Relaxed surfaces of K3SC4 (R-3m)

Miller indices refer to the conventional cell with roughly a = 5.0 Å, c = 48.6 Å. A slab's termination, or an adsorbate's site, needn't be the most stable one. Unless it was free, the lattice is the bulk crystal's, which may come from another functional.

A (0001) slab (8 C, 6 K and 2 S atoms), relaxed in r2SCAN+rVV10 with the first 4 atoms held:
16
Lattice="4.9597 0 0 -2.4799 4.2952 0 0 0 30.5282" pbc="T T F"
K 0 2.863 12.116
S 2.48 1.432 13.309
K 0 0 14.383
K 2.48 1.432 17.205
K 0 0 7.676
S 0 2.863 8.852
K 2.48 1.432 10.051
C 0 0 19.962
C 1.24 0.716 19.968
C 3.72 0.716 19.968
C -1.239 2.148 19.968
C 1.239 2.148 19.968
C 0 2.863 19.962
C 2.48 2.864 19.968
C 0 4.295 19.968
K 2.48 1.432 22.731

A (0001) slab (8 C, 6 K and 2 S atoms), relaxed in r2SCAN+rVV10 with the first 5 atoms held:
16
Lattice="4.9597 0 0 -2.4799 4.2952 0 0 0 30.5787" pbc="T T F"
K 0 2.863 13.374
S 2.48 1.432 14.448
K 0 0 15.641
K 2.48 1.432 17.71
S 0 0 18.903
C 0 0 7.835
C 2.48 0 7.821
C 1.24 0.716 7.821
C 3.72 0.716 7.821
C -1.24 2.148 7.821
C 1.24 2.148 7.821
C 0 2.863 7.836
C 2.48 2.864 7.821
K 2.48 1.432 10.573
K 0 2.863 19.997
K 0 0 22.793
